Relaxed point defects in Mo4N3 (Imm2)

Each is one defect in a periodic cell, named by the atoms that it adds and removes. Nearby atoms may have rearranged, and its site needn't be the most stable one. Unless it was free, the lattice is the bulk crystal's, which may come from another functional.

Zr in place of one Mo atom (Mo47N36Zr), relaxed in r2SCAN:
84
Lattice="0 -7.0982 -7.4926 8.5649 7.0982 0 17.1298 14.1965 14.9853" pbc="T T T"
Mo 1.423 -4.991 -6.202
Mo 5.705 -0.007 -4.884
N 2.848 -2.119 -4.6
N 5.704 -2.136 -4.595
N 8.565 2.126 -4.63
Mo 1.471 -3.496 -3.773
Mo 12.828 3.549 -3.733
N 4.272 -0.009 -3.285
N 7.105 -0.019 -3.289
Mo 5.707 -1.452 -2.458
Mo 2.856 -1.445 -2.456
Mo 5.674 1.437 -2.454
Zr 8.565 1.429 -2.451
Mo 7.127 3.569 -1.102
Mo 10.002 3.569 -1.102
N 4.262 1.421 -0.844
N 7.095 1.407 -0.784
N 10.035 1.407 -0.784
N 9.991 5.682 -0.847
N 12.856 5.675 -0.846
Mo 2.852 0.003 0.002
Mo 5.682 0.001 -0.002
N 5.701 3.55 0.479
N 11.429 3.55 0.479
N 8.565 3.556 0.468
Mo 4.277 2.101 1.296
Mo 7.129 2.102 1.301
Mo 10 2.102 1.301
Mo 7.135 4.99 1.3
Mo 9.995 4.99 1.3
Mo 12.841 4.987 1.292
Mo 8.565 7.093 2.585
Mo 11.425 7.092 2.608
Mo 14.275 7.102 2.608
Mo 17.13 7.1 2.613
N 8.565 4.974 2.898
N 11.425 4.963 2.898
N 14.282 4.979 2.892
N 11.418 9.223 2.893
N 14.276 9.229 2.902
N 17.13 9.228 2.889
Mo 15.71 10.641 3.757
Mo 18.55 10.641 3.757
N 10.025 7.079 4.203
N 12.858 7.09 4.208
N 15.703 7.105 4.211
Mo 8.565 5.611 5.039
Mo 11.423 5.646 5.034
Mo 14.274 5.654 5.037
Mo 11.456 8.535 5.039
Mo 14.275 8.546 5.035
Mo 17.13 8.547 5.033
Mo 12.847 10.646 6.368
Mo 15.698 10.643 6.366
Mo 18.561 10.643 6.366
N 12.868 8.52 6.649
N 15.707 8.52 6.641
N 18.552 8.52 6.641
N 15.706 12.779 6.641
N 18.554 12.779 6.641
N 21.403 12.774 6.647
Mo 11.448 7.099 7.49
Mo 14.277 7.101 7.495
Mo 17.13 7.105 7.486
Mo 17.13 14.186 7.51
N 14.273 10.652 7.965
N 17.13 10.652 7.956
N 19.987 10.652 7.965
Mo 12.853 9.199 8.788
Mo 15.707 9.206 8.783
Mo 15.699 12.1 8.768
Mo 18.56 12.1 8.768
Mo 21.419 12.085 8.785
Mo 19.985 14.2 10.101
N 17.13 12.061 10.398
N 19.984 16.327 10.395
N 22.841 16.322 10.386
Mo 15.659 10.701 11.213
Mo 21.431 17.745 11.252
N 18.557 14.203 11.704
Mo 17.13 12.758 12.528
Mo 19.984 15.644 12.528
Mo 21.412 17.745 13.861
N 24.269 19.879 14.139

Zr in place of one N atom (Mo48N35Zr), relaxed in r2SCAN:
84
Lattice="0 -7.0982 -7.4926 8.5649 7.0982 0 17.1298 14.1965 14.9853" pbc="T T T"
Mo 1.642 -5.099 -6.353
Mo 5.699 0 -4.88
Mo 8.565 0.012 -4.887
N 2.941 -2.089 -4.656
N 5.742 -2.116 -4.6
Mo 10.512 3.579 -3.451
N 4.284 -0.008 -3.273
N 7.165 0.031 -3.28
Mo 5.724 -1.458 -2.453
Mo 2.885 -1.411 -2.421
Mo 5.681 1.422 -2.417
Mo 8.565 1.413 -2.374
Mo 7.151 3.539 -1.034
Mo 9.979 3.539 -1.034
N 4.275 1.414 -0.852
N 12.872 5.658 -0.852
N 7.107 1.401 -0.796
N 10.023 1.401 -0.796
N 9.989 5.662 -0.821
Mo 11.433 7.042 0
Mo 14.27 7.084 0.001
N 5.706 3.546 0.477
N 8.565 3.538 0.549
N 11.424 3.546 0.477
Mo 4.334 2.092 1.281
Mo 7.154 2.084 1.321
Mo 9.976 2.084 1.321
Mo 7.147 4.992 1.316
Mo 9.983 4.992 1.316
Mo 12.819 4.997 1.277
Mo 11.431 7.098 2.613
Mo 14.258 7.09 2.602
N 14.188 5.009 2.837
N 8.565 4.975 2.912
N 11.388 4.983 2.893
N 11.538 9.191 2.866
N 14.321 9.201 2.893
N 17.13 9.239 2.916
Mo 4.437 3.536 3.69
Mo 12.693 3.536 3.69
Mo 15.719 10.64 3.771
Mo 18.54 10.64 3.771
N 9.964 7.129 4.213
N 12.846 7.09 4.219
N 15.689 7.063 4.204
Mo 11.406 5.64 5.039
Mo 8.565 5.658 5.038
Mo 14.285 8.539 5.035
Mo 17.13 8.52 5.007
Mo 14.245 5.687 5.072
Mo 11.449 8.521 5.075
Mo 12.839 10.64 6.337
Mo 15.7 10.636 6.363
Mo 18.56 10.636 6.363
N 12.855 8.513 6.641
N 15.728 8.492 6.582
N 18.531 8.492 6.582
N 21.388 12.756 6.64
N 15.711 12.76 6.653
N 18.548 12.76 6.653
Mo 22.826 14.141 7.493
Mo 17.13 14.171 7.51
Mo 19.99 14.183 7.494
N 14.215 10.66 7.923
N 20.045 10.66 7.923
N 17.13 10.576 7.971
Mo 15.488 9.097 8.632
Mo 12.796 9.19 8.773
Mo 15.644 12.089 8.775
Mo 18.615 12.089 8.775
Mo 21.441 12.095 8.77
Mo 17.13 14.182 10.091
Mo 20.001 14.188 10.095
Zr 17.13 10.037 10.237
N 17.13 12.217 10.265
N 19.939 16.3 10.386
N 22.722 16.289 10.359
Mo 23.748 17.775 11.534
N 18.57 14.162 11.696
Mo 17.13 12.684 12.51
Mo 19.974 15.637 12.528
Mo 21.42 17.738 13.83
N 24.271 19.859 14.164
Mo 17.13 14.17 14.928
